Relaxed structures: P42/mnm IrO2(100) on Im-3m Mo(110)

1 cell of IrO2(100) on 2 of Mo(110), with [001] along [001]; the film is strained by −0.3% and −0.4% in the plane and +0.6% along its normal. The learned potential PET-MAD placed the film on the substrate, for up to three pairs of terminations. DFT then relaxed up to 6 Å on each side of the interface, with the rest of the substrate held and the rest of the film rigid, and the same atoms of each slab alone.

The interface (6 Ir, 12 Mo and 12 O atoms), relaxed in r2SCAN+rVV10:
30
Lattice="1.818 2.571 0 -3.6359 2.571 0 0 0 40.32" pbc="T T F"
Mo -1.819 1.288 7.411
Mo 0.908 1.288 7.411
Mo 0 0 9.531
Mo -0.909 2.571 9.531
Mo -1.818 1.286 11.757
Mo 0.909 1.285 11.757
Mo -0.91 2.576 13.966
Mo -1.821 5.137 13.982
Mo 0.885 1.296 16.162
Mo 0 3.856 16.224
Mo -1.806 5.123 18.313
Mo -1.055 2.688 18.491
O 0.693 3.342 19.797
Ir 0.742 1.381 20.544
O -1.261 4.724 21.39
O -0.355 2.153 22.119
Ir -0.21 3.979 22.89
O -1.861 3.218 23.704
O 0.866 3.218 24.32
Ir 0.687 1.416 25.131
O -1.317 4.761 25.959
O -0.409 2.193 26.557
Ir -0.226 3.996 27.384
O -1.855 3.217 28.234
O 0.874 3.217 28.802
Ir 0.688 1.421 29.653
O -1.309 4.761 30.49
O -0.4 2.191 31.065
Ir -0.249 4.017 31.903
O -1.605 3.049 32.9

The strained slab of P42/mnm IrO2(100) alone (6 Ir and 12 O atoms), relaxed in r2SCAN+rVV10:
18
Lattice="1.818 2.571 0 -3.6359 2.571 0 0 0 26.88" pbc="T T F"
O 0.978 3.134 6.916
Ir 0.662 1.429 7.809
O -1.285 4.734 8.605
O -0.357 2.15 9.282
Ir -0.225 3.985 10.05
O -1.861 3.213 10.888
O 0.873 3.208 11.487
Ir 0.686 1.413 12.317
O -1.315 4.755 13.142
O -0.407 2.188 13.739
Ir -0.224 3.99 14.566
O -1.853 3.211 15.417
O 0.876 3.212 15.984
Ir 0.69 1.415 16.836
O -1.307 4.755 17.673
O -0.398 2.185 18.247
Ir -0.247 4.011 19.085
O -1.603 3.043 20.083
